Relaxed point defects in Cd4TeSe2S (I-42m)

Each is one defect in a periodic cell, named by the atoms that it adds and removes. Nearby atoms may have rearranged, and its site needn't be the most stable one. Unless it was free, the lattice is the bulk crystal's, which may come from another functional.

Br in place of one Se atom (BrCd24S6Se11Te6, charge -1), relaxed in r2SCAN+rVV10:
48
Lattice="3.0731 -9.2193 -6.1239 3.0731 9.2193 -6.1239 9.2193 -3.0731 6.1239" pbc="T T T"
Se 9.215 -0.12 -9.28
Se 6.167 -3.061 -9.222
Br 5.228 2.999 -9.126
Cd 4.734 -4.731 -7.741
Cd 7.581 -1.427 -7.686
Cd 4.305 1.18 -7.354
S 6.265 -6.109 -6.316
Te 3.095 -3.118 -6.087
Te 9.25 -3.043 -6.112
S 6.145 -0.004 -6.115
S 12.211 0.016 -6.131
Te 3.246 -9.025 -5.941
Te 2.983 3.132 -5.91
Cd 7.52 -4.669 -4.622
Cd 13.807 -4.612 -4.596
Cd 7.607 1.441 -4.595
Cd 4.857 4.839 -4.622
Cd 4.717 -1.427 -4.528
Cd 10.885 -1.418 -4.511
Cd 4.926 -7.21 -4.338
Se 9.099 -6.19 -3.05
Se 6.216 3.116 -3.096
Se 12.151 -3.217 -3.033
Se 6.256 -2.922 -3.046
Se 3.055 -0.023 -3.037
Se 9.273 0.069 -3.033
Cd 5.051 -5.258 -2.462
Cd 4.585 1.638 -1.658
Cd 7.637 -7.867 -1.567
Cd 10.527 -4.63 -1.494
Cd 7.865 -1.557 -1.478
Cd 10.679 1.69 -1.496
Cd 7.83 4.524 -1.536
Cd 10.698 -10.636 -1.413
Cd 1.774 -1.619 -1.305
S 3.263 -3.272 -0.174
Te 6.162 -6.095 0.036
S 9.238 -3.068 0.048
Te 6.134 0.023 0.031
S 9.25 3.13 0.053
Cd 10.281 -7.488 1.435
Cd 4.476 -1.789 1.454
Cd 7.749 -4.414 1.612
Cd 7.747 1.728 1.551
Cd 10.568 -1.645 1.686
Se 6.162 -2.991 3.139
Se 9.115 0.051 3.092
Se 9.2 -5.952 3.226

Br in place of one Se atom (BrCd64S16Se31Te16, charge +1), relaxed in r2SCAN+rVV10:
128
Lattice="0 -12.2924 -12.2479 -12.2924 0 -12.2479 12.2924 0 -12.2479" pbc="T T T"
Cd -1.576 -11.006 -32.04
Te 3.075 -9.25 -30.614
Cd -4.727 -10.871 -29.061
Cd 1.413 -10.872 -29.03
Cd -1.416 -7.563 -29.032
Se -3.072 -12.288 -27.56
Se 6.139 -9.227 -27.564
Se -0.002 -9.217 -27.546
Cd -7.774 -10.648 -26.061
Cd -1.65 -10.648 -26.035
Cd 4.491 -10.64 -26.042
Cd -4.494 -7.798 -26.043
Cd 1.648 -7.788 -26.036
Cd -1.644 -4.505 -26.043
Te -6.147 -12.29 -24.493
Te 0.003 -12.289 -24.497
S -3.072 -9.218 -24.495
S 3.069 -9.22 -24.496
S 9.203 -9.237 -24.507
Te -0.004 -6.148 -24.497
Te 6.143 -6.147 -24.495
S 3.068 -3.071 -24.495
Cd -10.503 -10.795 -23.082
Cd 7.748 -10.641 -22.951
Cd 1.65 -4.511 -22.95
Cd -4.488 -10.649 -22.947
Cd 1.643 -10.641 -22.942
Cd -7.748 -7.796 -22.949
Cd -1.645 -7.797 -22.942
Cd 4.485 -7.788 -22.949
Cd -4.495 -4.504 -22.94
Cd -1.649 -1.694 -22.939
Se -3.071 -12.291 -21.434
Se 3.071 -12.289 -21.439
Se -6.13 -9.221 -21.433
Se -0.001 -9.219 -21.435
Se 6.127 -9.22 -21.436
Se -3.074 -6.151 -21.438
Se 3.07 -6.148 -21.433
Se 9.203 -6.121 -21.404
Se -0.002 -3.095 -21.434
Se 6.143 -3.071 -21.424
Se 3.08 -0.02 -21.4
Cd -7.535 -10.867 -19.927
Cd -1.424 -10.863 -19.925
Cd 4.707 -10.869 -19.917
Cd -4.71 -7.57 -19.915
Cd 1.422 -7.575 -19.924
Cd 7.527 -7.571 -19.929
Cd -7.557 -4.705 -19.912
Cd -1.434 -4.735 -19.917
Cd 4.713 -4.725 -19.926
Cd 1.416 -1.473 -19.912
Cd -4.735 -1.44 -19.915
Cd -10.719 -7.43 -19.787
S -0.002 -12.289 -18.376
S 6.147 -12.289 -18.375
Te -3.072 -9.222 -18.374
Te 3.071 -9.216 -18.374
Te 9.213 -9.186 -18.369
S 0 -6.15 -18.375
S -6.145 -6.148 -18.371
S 6.14 -6.141 -18.37
S 12.27 -6.126 -18.365
Te -3.07 -3.073 -18.375
Te 3.079 -3.08 -18.364
Te 9.209 -3.064 -18.366
S 0.017 -0.014 -18.363
S 6.148 -0.004 -18.369
Cd -4.718 -10.862 -16.826
Cd 1.431 -10.87 -16.832
Cd -7.565 -7.563 -16.81
Cd -1.432 -7.569 -16.831
Cd 4.715 -7.575 -16.826
Cd -10.865 -4.701 -16.807
Cd -4.722 -4.719 -16.815
Cd 1.419 -4.727 -16.824
Cd 7.567 -4.718 -16.818
Cd -7.57 -1.422 -16.817
Cd -1.431 -1.44 -16.804
Cd 4.722 -1.426 -16.817
Se 3.069 -12.288 -15.308
Se 0 -9.22 -15.328
Se 6.153 -9.209 -15.318
Se -9.224 -6.146 -15.313
Se -3.07 -6.149 -15.307
Se 3.077 -6.141 -15.314
Se 9.213 -6.143 -15.31
Se -6.147 -3.072 -15.311
Se 0.009 -3.077 -15.308
Se 6.145 -3.072 -15.313
Se 12.282 -3.066 -15.307
Se 3.075 -0.002 -15.309
Se 9.214 -0.004 -15.314
Cd -1.656 -10.633 -13.839
Cd -4.518 -7.789 -13.813
Cd 1.656 -7.806 -13.84
Cd -7.797 -4.493 -13.8
Cd -1.651 -4.489 -13.806
Cd 4.501 -4.494 -13.801
Cd -10.642 -1.653 -13.806
Cd 7.79 -1.651 -13.801
Cd -4.499 -1.648 -13.8
Cd 1.643 -1.641 -13.793
S 3.09 -9.2 -12.259
Te 0.036 -6.14 -12.258
Te 6.151 -6.14 -12.259
S 3.077 -3.068 -12.254
S 9.214 -3.08 -12.256
Te 6.138 -0.006 -12.259
Te 12.256 -0.003 -12.258
S -3.07 -3.073 -12.249
Cd -1.796 -7.631 -10.84
Cd -4.518 -4.48 -10.705
Cd 1.65 -4.455 -10.687
Cd -7.783 -1.658 -10.702
Cd -1.651 -1.633 -10.704
Cd 4.493 -1.642 -10.692
Br 0 -9.217 -9.189
Se 3.094 -6.134 -9.217
Se -0.001 -3.053 -9.189
Se 6.145 -3.073 -9.197
Se 9.199 -0.013 -9.221
Cd -1.425 -4.671 -7.669
Cd -4.718 -1.418 -7.679
Cd 1.431 -1.413 -7.671
Te 3.071 -3.071 -6.128
Cd -1.423 -1.418 -4.577

Br in place of one Se atom (BrCd24S6Se11Te6, charge -1), relaxed in HSE06:
48
Lattice="3.0731 -9.2193 -6.1239 3.0731 9.2193 -6.1239 9.2193 -3.0731 6.1239" pbc="T T T"
Se 9.224 -0.125 -9.263
Se 6.172 -3.056 -9.228
Br 5.219 3.028 -9.102
Cd 4.74 -4.722 -7.747
Cd 7.581 -1.43 -7.688
Cd 4.312 1.19 -7.362
S 6.262 -6.099 -6.32
Te 3.085 -3.115 -6.095
Te 9.248 -3.042 -6.116
S 6.136 -0.009 -6.113
S 12.214 0.01 -6.123
Te 3.242 -9.027 -5.939
Te 2.973 3.123 -5.918
Cd 7.531 -4.673 -4.631
Cd 13.809 -4.614 -4.593
Cd 7.608 1.442 -4.599
Cd 4.842 4.813 -4.62
Cd 4.718 -1.441 -4.527
Cd 10.87 -1.421 -4.51
Cd 4.937 -7.212 -4.337
Se 9.108 -6.178 -3.055
Se 6.268 -2.936 -3.058
Se 6.226 3.111 -3.095
Se 12.167 -3.202 -3.03
Se 3.063 -0.016 -3.04
Se 9.267 0.069 -3.029
Cd 5.047 -5.258 -2.446
Cd 4.585 1.643 -1.653
Cd 7.652 -7.875 -1.576
Cd 10.538 -4.626 -1.5
Cd 7.862 -1.563 -1.482
Cd 10.68 1.685 -1.496
Cd 7.824 4.528 -1.532
Cd 10.698 -10.642 -1.416
Cd 1.753 -1.604 -1.326
S 3.227 -3.228 -0.135
Te 6.172 -6.12 0.031
S 9.233 -3.073 0.047
Te 6.143 0.023 0.022
S 9.246 3.132 0.052
Cd 10.294 -7.497 1.435
Cd 4.488 -1.769 1.465
Cd 7.736 -4.425 1.604
Cd 7.747 1.722 1.554
Cd 10.56 -1.651 1.692
Se 6.164 -2.997 3.137
Se 9.126 0.049 3.102
Se 9.187 -5.956 3.211

Cl in place of one S atom (Cd24ClS5Se12Te6, charge -1), loosely relaxed in r2SCAN+rVV10:
48
Lattice="3.0731 -9.2193 -6.1239 3.0731 9.2193 -6.1239 9.2193 -3.0731 6.1239" pbc="T T T"
Te 6.104 0.028 -12.128
Se 6.166 -3.197 -9.338
Cd 5.142 0.934 -8.061
Cd 7.066 -0.952 -7.992
Cd 4.752 -4.705 -7.73
Te 8.926 -2.773 -6.388
Te 3.397 2.721 -6.325
S 6.175 -6.102 -6.16
Te 3.114 -3.003 -6.193
Te 9.222 2.967 -6.067
S 6.128 6.106 -6.094
Cl 6.245 -0.121 -5.12
Cd 10.729 -1.443 -4.798
Cd 7.657 -4.606 -4.712
Cd 4.673 4.526 -4.685
Cd 4.778 -7.489 -4.558
Cd 13.639 -4.801 -4.536
Cd 4.504 -1.701 -4.175
Cd 7.819 1.584 -4.097
Se 12.135 -3.042 -3.265
Se 6.224 -9.198 -3.154
Se 3.059 -6.045 -3.156
Se 9.233 -6.085 -3.131
Se 12.288 3.067 -3.015
Se 9.237 6.134 -3.027
Se 6.195 -3.257 -2.927
Se 9.427 -0.081 -2.919
Se 2.957 0.011 -2.945
Se 6.137 3.178 -2.929
Cd 10.698 -10.647 -1.556
Cd 7.825 -7.773 -1.637
Cd 10.646 -4.415 -1.607
Cd 7.825 -1.681 -1.563
Cd 4.449 -4.619 -1.453
Cd 4.508 1.629 -1.537
Cd 1.56 -1.647 -1.421
Cd 10.861 1.528 -1.365
Cd 7.726 4.665 -1.39
S 9.231 -9.185 -0.06
S 9.221 3.037 -0.082
S 9.222 -3.098 0.042
Te 6.17 -0.032 -0.023
Cd 10.625 -7.713 1.476
Cd 4.522 -1.693 1.539
Cd 10.74 -1.599 1.453
Cd 7.803 1.648 1.525
Cd 7.778 -4.531 1.572
Se 9.252 -0.014 3.01

Cl in place of one S atom (Cd64ClS15Se32Te16, charge +1), relaxed in r2SCAN+rVV10:
128
Lattice="0 -12.2924 -12.2479 -12.2924 0 -12.2479 12.2924 0 -12.2479" pbc="T T T"
Cd -1.552 -10.739 -32.318
Cl 0.004 -12.288 -30.62
Te -3.074 -9.218 -30.587
Cd -4.766 -10.873 -29.064
Cd -1.423 -7.529 -29.067
Cd 1.562 -10.731 -28.908
Se -3.093 -12.263 -27.535
Se -0.03 -9.195 -27.533
Cd -7.798 -10.649 -26.051
Cd -1.643 -4.496 -26.053
Cd -1.646 -10.647 -25.999
Cd 4.521 -10.632 -26.023
Cd -4.502 -7.791 -26.04
Cd 1.658 -7.773 -26.024
Te -6.146 -12.281 -24.497
Te -0.001 -12.289 -24.478
S -3.08 -9.213 -24.487
S 3.076 -9.216 -24.49
Te -0.011 -6.145 -24.496
Cd -10.647 -10.645 -22.99
Cd 7.776 -10.635 -22.961
Cd 1.656 -4.515 -22.962
Cd -1.646 -1.643 -22.994
Cd -4.495 -10.649 -22.936
Cd 1.653 -10.638 -22.933
Cd -7.791 -7.791 -22.948
Cd -1.643 -7.798 -22.938
Cd 4.505 -7.787 -22.938
Cd -4.501 -4.501 -22.949
Se -9.197 -12.26 -21.458
Se -0.027 -3.089 -21.459
Se -3.069 -12.29 -21.434
Se -6.144 -9.213 -21.438
Se -0.002 -9.222 -21.433
Se 6.15 -9.221 -21.427
Se 9.221 -6.15 -21.427
Se -3.077 -6.148 -21.44
Se 3.071 -6.141 -21.428
Se 6.142 -3.071 -21.426
Cd 1.558 -1.552 -20.071
Cd -7.528 -10.87 -19.921
Cd -1.423 -10.869 -19.918
Cd 4.707 -10.862 -19.925
Cd -4.715 -7.575 -19.916
Cd 1.432 -7.585 -19.925
Cd 7.567 -7.567 -19.919
Cd -10.869 -7.53 -19.92
Cd -1.418 -4.764 -19.927
Cd -7.576 -4.717 -19.915
Cd 4.725 -4.725 -19.919
Cd -4.763 -1.421 -19.924
Te -9.216 -9.216 -18.403
Te -3.072 -9.221 -18.376
Te 3.072 -9.221 -18.37
S 0.001 -6.167 -18.372
S -6.143 -6.144 -18.377
S 6.146 -6.147 -18.366
Te -3.07 -3.072 -18.406
Te 3.075 -3.073 -18.337
Cd -4.708 -10.862 -16.815
Cd 1.423 -10.869 -16.822
Cd -7.562 -7.562 -16.816
Cd -1.431 -7.584 -16.816
Cd 4.715 -7.575 -16.824
Cd 1.418 -4.763 -16.815
Cd -10.862 -4.708 -16.815
Cd -4.721 -4.722 -16.822
Cd 7.576 -4.716 -16.825
Cd -7.586 -1.432 -16.815
Cd 4.763 -1.42 -16.816
Cd -1.551 -1.55 -16.675
Se 3.07 -12.291 -15.311
Se -6.146 -9.219 -15.315
Se 0.002 -9.222 -15.312
Se 6.144 -9.213 -15.307
Se -9.22 -6.148 -15.315
Se -3.069 -6.14 -15.316
Se 3.078 -6.148 -15.305
Se 9.212 -6.145 -15.307
Se -6.14 -3.071 -15.318
Se 0.03 -3.089 -15.287
Se 6.148 -3.079 -15.307
Se 3.097 -0.028 -15.282
Cd -1.653 -10.638 -13.807
Cd -4.501 -7.786 -13.8
Cd 1.643 -7.797 -13.803
Cd -7.786 -4.502 -13.8
Cd -1.654 -4.513 -13.778
Cd 4.501 -4.501 -13.791
Cd -10.64 -1.653 -13.807
Cd -4.516 -1.657 -13.777
Cd 7.797 -1.643 -13.805
Cd 1.646 -1.643 -13.747
Te 0.002 -12.289 -12.267
S -3.073 -9.216 -12.251
S 3.08 -9.212 -12.257
S -9.216 -3.073 -12.253
S 9.213 -3.079 -12.259
Te -6.146 -6.146 -12.249
Te 0.011 -6.146 -12.249
Te 6.146 -6.146 -12.249
S -3.075 -3.075 -12.241
S 3.08 -3.08 -12.238
Te 6.148 -0.011 -12.248
Cd -1.655 -7.774 -10.713
Cd -4.504 -4.503 -10.69
Cd 1.644 -4.496 -10.687
Cd -7.774 -1.656 -10.714
Cd -1.652 -1.652 -10.685
Cd 4.495 -1.643 -10.689
Se 0.03 -9.199 -9.208
Se 3.079 -6.145 -9.19
Se 0.002 -3.07 -9.185
Se 6.144 -3.079 -9.191
Se 3.07 -0.002 -9.186
Se 9.201 -0.027 -9.211
Cd -1.43 -4.708 -7.677
Cd -4.707 -1.431 -7.677
Cd 1.423 -1.423 -7.67
S -0.001 -6.127 -6.124
Te -3.071 -3.072 -6.122
Te 3.071 -3.072 -6.128
S -6.125 -0.001 -6.124
S 0 0 -6.124
S 6.124 -0.001 -6.125
Cd -1.423 -1.423 -4.574
Se -0.002 -3.07 -3.064
Se -3.069 -0.002 -3.063

Cl in place of one S atom (Cd24ClS5Se12Te6, charge -1), relaxed in HSE06:
48
Lattice="3.0731 -9.2193 -6.1239 3.0731 9.2193 -6.1239 9.2193 -3.0731 6.1239" pbc="T T T"
Te 6.108 0.036 -12.14
Se 6.144 -3.203 -9.35
Cd 5.12 0.936 -8.05
Cd 7.067 -0.968 -7.995
Cd 4.749 -4.708 -7.729
Te 8.936 -2.81 -6.388
Te 3.352 2.736 -6.317
S 6.177 -6.104 -6.162
Te 9.23 2.983 -6.063
S 6.142 6.108 -6.106
Cl 6.248 -0.099 -5.103
Cd 10.741 -1.417 -4.791
Cd 7.645 -4.612 -4.696
Cd 4.691 4.542 -4.676
Cd 4.777 -7.492 -4.569
Cd 13.644 -4.788 -4.551
Cd 4.506 -1.693 -4.177
Cd 7.832 1.6 -4.088
Se 12.128 -3.061 -3.269
Se 6.222 -9.192 -3.159
Se 3.067 -6.054 -3.163
Se 9.236 -6.088 -3.133
Se 12.308 3.063 -3.024
Se 9.233 6.144 -3.036
Se 6.188 -3.248 -2.919
Se 9.412 -0.075 -2.904
Se 2.958 0.001 -2.933
Se 6.145 3.174 -2.912
Cd 10.706 -10.646 -1.566
Cd 7.814 -7.767 -1.646
Cd 10.649 -4.425 -1.602
Cd 7.816 -1.68 -1.555
Cd 4.454 -4.629 -1.461
Cd 4.512 1.62 -1.533
Cd 1.555 -1.645 -1.418
Cd 10.862 1.537 -1.382
Cd 7.737 4.662 -1.399
S 9.239 -9.173 -0.079
Te 12.322 -6.083 -0.065
S 9.219 3.028 -0.071
S 9.22 -3.107 0.041
Te 6.169 -0.036 -0.023
Cd 10.639 -7.719 1.475
Cd 4.525 -1.683 1.538
Cd 10.734 -1.619 1.466
Cd 7.795 1.64 1.523
Cd 7.78 -4.533 1.58
Se 9.258 -0.011 3.003

Al in place of one Cd atom (AlCd23S6Se12Te6, charge -1), relaxed in r2SCAN+rVV10:
48
Lattice="3.0731 -9.2193 -6.1239 3.0731 9.2193 -6.1239 9.2193 -3.0731 6.1239" pbc="T T T"
Se 6.168 -3.094 -9.245
Cd 7.663 -1.373 -7.874
Cd 4.722 1.498 -7.878
Cd 4.691 -4.557 -7.548
S 6.361 0.228 -6.462
S 6.196 -6.099 -6.158
Te 9.201 -3.066 -6.215
Te 15.331 -3.055 -6.097
S 6.158 6.11 -6.143
Te 3.366 -2.76 -5.892
Te 9.008 2.785 -5.844
Cd 10.88 -1.383 -4.708
Cd 4.687 4.657 -4.658
Cd 4.755 -7.532 -4.619
Cd 7.648 -4.745 -4.568
Cd 13.673 -4.731 -4.575
Al 7.061 0.861 -4.328
Cd 5.243 -0.978 -3.926
Se 6.277 -9.156 -3.182
Se 3.094 -6.054 -3.183
Se 9.164 0.012 -3.196
Se 6.201 2.974 -3.218
Se 12.21 -3.046 -3.127
Se 9.284 -6.117 -2.976
Se 2.903 0.035 -2.98
Se 6.18 -3.312 -2.925
Cd 10.658 -10.608 -1.58
Cd 7.825 -1.696 -1.637
Cd 10.621 1.64 -1.626
Cd 4.473 1.652 -1.627
Cd 7.795 4.487 -1.642
Cd 7.714 -7.677 -1.484
Cd 1.575 -1.694 -1.511
Cd 4.541 -4.718 -1.402
Cd 10.772 -4.521 -1.419
Te 12.24 -0.065 -0.075
Te 6.189 0.011 -0.075
S 9.277 -9.122 -0.039
S 9.197 -3.09 0.01
S 9.194 3.064 -0.044
Cd 10.767 -7.604 1.394
Cd 7.702 -4.594 1.431
Cd 4.565 -1.658 1.458
Cd 10.556 -1.625 1.574
Cd 7.765 1.652 1.563
Se 9.202 -6.147 3.007
Se 6.188 -3.062 3.02
Se 9.252 0.103 3.115

Al in place of one Cd atom (AlCd63S16Se32Te16, charge +1), relaxed in r2SCAN+rVV10:
128
Lattice="0 -12.2924 -12.2479 -12.2924 0 -12.2479 12.2924 0 -12.2479" pbc="T T T"
Se -3.038 -12.281 -33.654
Cd -1.398 -10.834 -32.139
Te 2.983 -9.315 -30.553
S -0.001 -6.156 -30.616
S 0.145 -12.155 -30.452
Cd -4.756 -10.879 -29.066
Al 1.439 -10.86 -29.079
Cd -1.427 -7.598 -29.098
Se 2.927 -12.178 -27.689
Se 0.116 -9.372 -27.693
Se -3.048 -6.174 -27.561
Cd -7.799 -10.655 -26.051
Cd -1.639 -10.694 -26.063
Cd 4.483 -10.623 -26.08
Cd 1.667 -7.818 -26.078
Cd -4.505 -7.803 -26.046
Cd -1.644 -4.498 -26.043
Te -0.001 -12.289 -24.473
Te 6.118 -12.284 -24.529
S -3.049 -9.234 -24.529
S 3.063 -9.234 -24.51
S 9.21 -9.231 -24.504
Te 0.011 -6.178 -24.529
Te 6.139 -6.158 -24.507
S -3.066 -3.071 -24.492
S 3.067 -3.087 -24.504
Cd -10.644 -10.653 -22.973
Cd -4.496 -10.642 -22.953
Cd -1.644 -7.803 -22.954
Cd 7.795 -10.663 -22.946
Cd 1.654 -10.642 -22.922
Cd -7.795 -7.8 -22.949
Cd 4.495 -7.801 -22.95
Cd -4.497 -4.5 -22.945
Cd 1.634 -4.501 -22.946
Cd -1.638 -1.646 -22.936
Se -9.22 -12.29 -21.445
Se -12.285 -9.232 -21.446
Se -6.162 -9.227 -21.42
Se -0.003 -9.221 -21.435
Se 6.144 -9.233 -21.443
Se -9.224 -6.169 -21.421
Se 3.066 -6.152 -21.443
Se 9.217 -6.157 -21.438
Se -3.06 -6.145 -21.444
Se 6.143 -3.079 -21.436
Se 0.02 -3.042 -21.403
Cd -7.568 -10.897 -19.923
Cd -1.422 -10.877 -19.925
Cd 4.714 -10.871 -19.922
Cd -10.894 -7.578 -19.925
Cd -4.708 -7.573 -19.932
Cd 1.427 -7.58 -19.921
Cd 7.558 -7.573 -19.934
Cd -7.572 -4.714 -19.933
Cd -1.418 -4.719 -19.922
Cd 4.724 -4.737 -19.934
Cd -4.714 -1.424 -19.922
Cd 1.471 -1.403 -19.889
Te -3.068 -9.222 -18.386
Te 3.07 -9.228 -18.376
Te 9.198 -9.235 -18.368
S -6.163 -6.166 -18.386
S -0.003 -6.155 -18.378
S 6.148 -6.149 -18.37
Te 3.068 -3.098 -18.361
Te 9.219 -3.085 -18.368
Te -3.042 -3.048 -18.368
S 6.147 -0.003 -18.366
Cd -4.69 -10.875 -16.828
Cd 1.424 -10.873 -16.823
Cd -7.578 -7.58 -16.82
Cd -1.426 -7.581 -16.824
Cd 4.715 -7.582 -16.828
Cd 1.423 -4.759 -16.815
Cd -10.876 -4.704 -16.827
Cd -4.72 -4.725 -16.841
Cd 7.573 -4.724 -16.81
Cd -7.582 -1.434 -16.825
Cd -1.408 -1.418 -16.778
Cd 4.704 -1.426 -16.846
Se -6.147 -9.233 -15.339
Se -0.001 -9.225 -15.318
Se 6.139 -9.221 -15.311
Se -9.232 -6.156 -15.336
Se -3.081 -6.154 -15.325
Se 3.079 -6.159 -15.308
Se -6.152 -3.088 -15.326
Se 0.001 -3.097 -15.312
Se 6.125 -3.051 -15.312
Se 12.288 -3.073 -15.311
Se -3.093 -0.009 -15.317
Cd -1.643 -10.646 -13.801
Cd -4.503 -7.8 -13.805
Cd 1.644 -7.806 -13.804
Cd -7.798 -4.51 -13.805
Cd -1.661 -4.524 -13.79
Cd 4.492 -4.504 -13.797
Cd -10.641 -1.652 -13.804
Cd -4.52 -1.669 -13.793
Cd 1.601 -1.634 -13.807
Cd 7.8 -1.647 -13.794
S 3.077 -9.222 -12.256
Te 6.147 -6.148 -12.251
S -3.079 -3.084 -12.253
S 3.061 -3.051 -12.278
Te 0.004 -6.158 -12.247
Te -6.148 -0.003 -12.248
Cd -1.659 -7.8 -10.707
Cd -4.508 -4.511 -10.701
Cd 1.654 -4.501 -10.705
Cd -7.793 -1.664 -10.708
Cd -1.662 -1.666 -10.689
Cd 4.495 -1.646 -10.705
Se 0.002 -3.083 -9.193
Se 6.15 -3.065 -9.194
Se -3.078 -0.002 -9.192
Se 3.072 -0.009 -9.188
Cd -1.431 -4.725 -7.679
Cd -4.715 -1.438 -7.675
Cd 1.419 -1.429 -7.675
Te 3.069 -3.079 -6.136
S -0.001 -0.005 -6.128
S 6.137 -0.012 -6.132
Cd -1.424 -1.429 -4.577
Se -3.066 -0.007 -3.061
Se 3.072 -0.006 -3.069
Te -0.001 -0.01 -0.01

Al in place of one Cd atom (AlCd23S6Se12Te6, charge +1), relaxed in HSE06:
48
Lattice="3.0731 -9.2193 -6.1239 3.0731 9.2193 -6.1239 9.2193 -3.0731 6.1239" pbc="T T T"
Se 6.196 -3.056 -9.162
Cd 4.735 -4.714 -7.687
Cd 7.63 -1.403 -7.637
Cd 4.755 1.476 -7.643
S 6.187 -6.157 -6.171
Te 9.234 -3.122 -6.137
Te 3.128 -3.034 -6.127
S 6.142 6.14 -6.124
S 6.295 0.138 -5.954
Te 9.12 2.971 -6.032
Cd 4.736 -7.573 -4.63
Cd 7.579 -4.755 -4.572
Cd 13.725 -4.715 -4.553
Cd 10.868 -1.443 -4.608
Al 7.587 1.436 -4.575
Cd 4.693 4.704 -4.616
Cd 4.747 -1.419 -4.522
Se 9.079 0.102 -3.202
Se 6.251 2.931 -3.208
Se 6.141 -9.199 -3.065
Se 3.102 -6.159 -3.08
Se 3.051 -0.001 -3.084
Se 9.21 6.145 -3.07
Se 9.203 -6.145 -3.012
Se 6.146 -3.117 -3.048
Se 12.31 -3.034 -3.027
Cd 1.633 -1.652 -1.553
Cd 7.738 -1.624 -1.568
Cd 4.516 1.594 -1.581
Cd 10.62 1.678 -1.59
Cd 7.819 4.462 -1.587
Cd 10.647 -10.65 -1.546
Cd 7.786 -7.818 -1.528
Cd 4.477 -4.521 -1.535
Cd 10.658 -4.488 -1.537
S 9.233 -9.211 0.017
S 9.17 -3.07 -0.031
Te 6.147 0.011 0.019
Te 12.237 -0.002 -0.025
S 9.215 3.067 0.013
Te 12.284 6.134 -0.005
Cd 10.692 -7.771 1.535
Cd 7.772 -4.501 1.548
Cd 10.593 -1.654 1.542
Cd 4.486 -1.642 1.552
Cd 7.778 1.66 1.583
Se 9.216 -6.149 3.033
Se 9.214 0.008 3.072

Al in place of one Cd atom (AlCd23S6Se12Te6, atomic moments summing to 0.5 μB), relaxed in HSE06:
48
Lattice="3.0731 -9.2193 -6.1239 3.0731 9.2193 -6.1239 9.2193 -3.0731 6.1239" pbc="T T T"
Se 6.199 -3.047 -9.173
Cd 4.748 -4.705 -7.694
Cd 4.765 1.481 -7.659
Cd 7.631 -1.396 -7.648
S 6.199 -6.149 -6.181
Te 9.245 -3.107 -6.143
Te 3.141 -3.019 -6.13
S 6.303 0.149 -5.966
Te 9.123 2.975 -6.038
Cd 4.752 -7.564 -4.637
Cd 7.587 -4.742 -4.58
Cd 13.728 -4.71 -4.558
Cd 10.878 -1.423 -4.601
Al 7.589 1.438 -4.578
Cd 4.708 4.714 -4.611
Cd 4.764 -1.402 -4.525
Se 9.087 0.105 -3.21
Se 6.256 2.941 -3.218
Se 6.148 -9.193 -3.074
Se 3.11 -6.151 -3.096
Se 6.154 -3.108 -3.055
Se 3.06 0.006 -3.09
Se 9.212 -6.134 -3.021
Se 12.318 -3.027 -3.04
Cd 10.652 -10.642 -1.555
Cd 1.64 -1.648 -1.566
Cd 7.752 -1.613 -1.576
Cd 4.532 1.606 -1.595
Cd 10.625 1.678 -1.6
Cd 7.819 4.468 -1.595
Cd 7.791 -7.805 -1.539
Cd 4.487 -4.517 -1.547
Cd 10.669 -4.472 -1.547
S 9.238 -9.202 0.003
S 3.075 -3.075 -0.014
S 9.179 -3.062 -0.037
Te 6.156 0.02 0.018
Te 12.252 0.007 -0.034
S 9.222 3.074 0
Cd 10.701 -7.762 1.521
Cd 7.785 -4.489 1.547
Cd 4.489 -1.639 1.543
Cd 10.607 -1.644 1.535
Cd 7.795 1.676 1.582
Se 9.222 -6.146 3.022
Se 6.142 -3.068 3.046
Se 9.224 0.015 3.066
Te 9.22 -3.077 6.111

Al in place of one Cd atom (AlCd23S6Se12Te6, charge -1), relaxed in HSE06:
48
Lattice="3.0731 -9.2193 -6.1239 3.0731 9.2193 -6.1239 9.2193 -3.0731 6.1239" pbc="T T T"
Se 6.165 -3.088 -9.253
Cd 7.666 -1.381 -7.873
Cd 4.718 1.501 -7.871
Cd 4.698 -4.559 -7.559
S 6.366 0.228 -6.473
S 6.198 -6.096 -6.152
Te 9.219 -3.072 -6.226
Te 15.331 -3.059 -6.102
S 6.152 6.109 -6.14
Te 3.353 -2.766 -5.905
Te 9.016 2.789 -5.831
Cd 10.881 -1.386 -4.703
Cd 4.687 4.653 -4.654
Cd 4.749 -7.538 -4.626
Cd 7.649 -4.726 -4.565
Cd 13.679 -4.729 -4.587
Al 7.053 0.865 -4.335
Cd 5.224 -0.984 -3.94
Se 6.272 -9.161 -3.184
Se 3.088 -6.062 -3.186
Se 9.16 0.023 -3.198
Se 6.209 2.975 -3.203
Se 12.231 -3.053 -3.13
Se 9.27 -6.114 -2.98
Se 2.909 0.045 -2.971
Se 6.179 -3.304 -2.915
Cd 10.665 -10.611 -1.58
Cd 7.827 -1.695 -1.631
Cd 10.622 1.637 -1.625
Cd 4.483 1.661 -1.614
Cd 7.795 4.484 -1.639
Cd 7.711 -7.686 -1.484
Cd 1.578 -1.688 -1.514
Cd 4.535 -4.719 -1.406
Cd 10.768 -4.515 -1.434
Te 12.236 -0.051 -0.077
Te 6.194 0.018 -0.085
S 9.277 -9.131 -0.039
S 9.193 -3.096 0.015
S 9.191 3.055 -0.042
Cd 10.766 -7.609 1.403
Cd 7.703 -4.592 1.454
Cd 4.565 -1.651 1.456
Cd 10.568 -1.625 1.571
Cd 7.758 1.65 1.565
Se 9.21 -6.154 3.019
Se 6.173 -3.058 3.028
Se 9.255 0.099 3.11
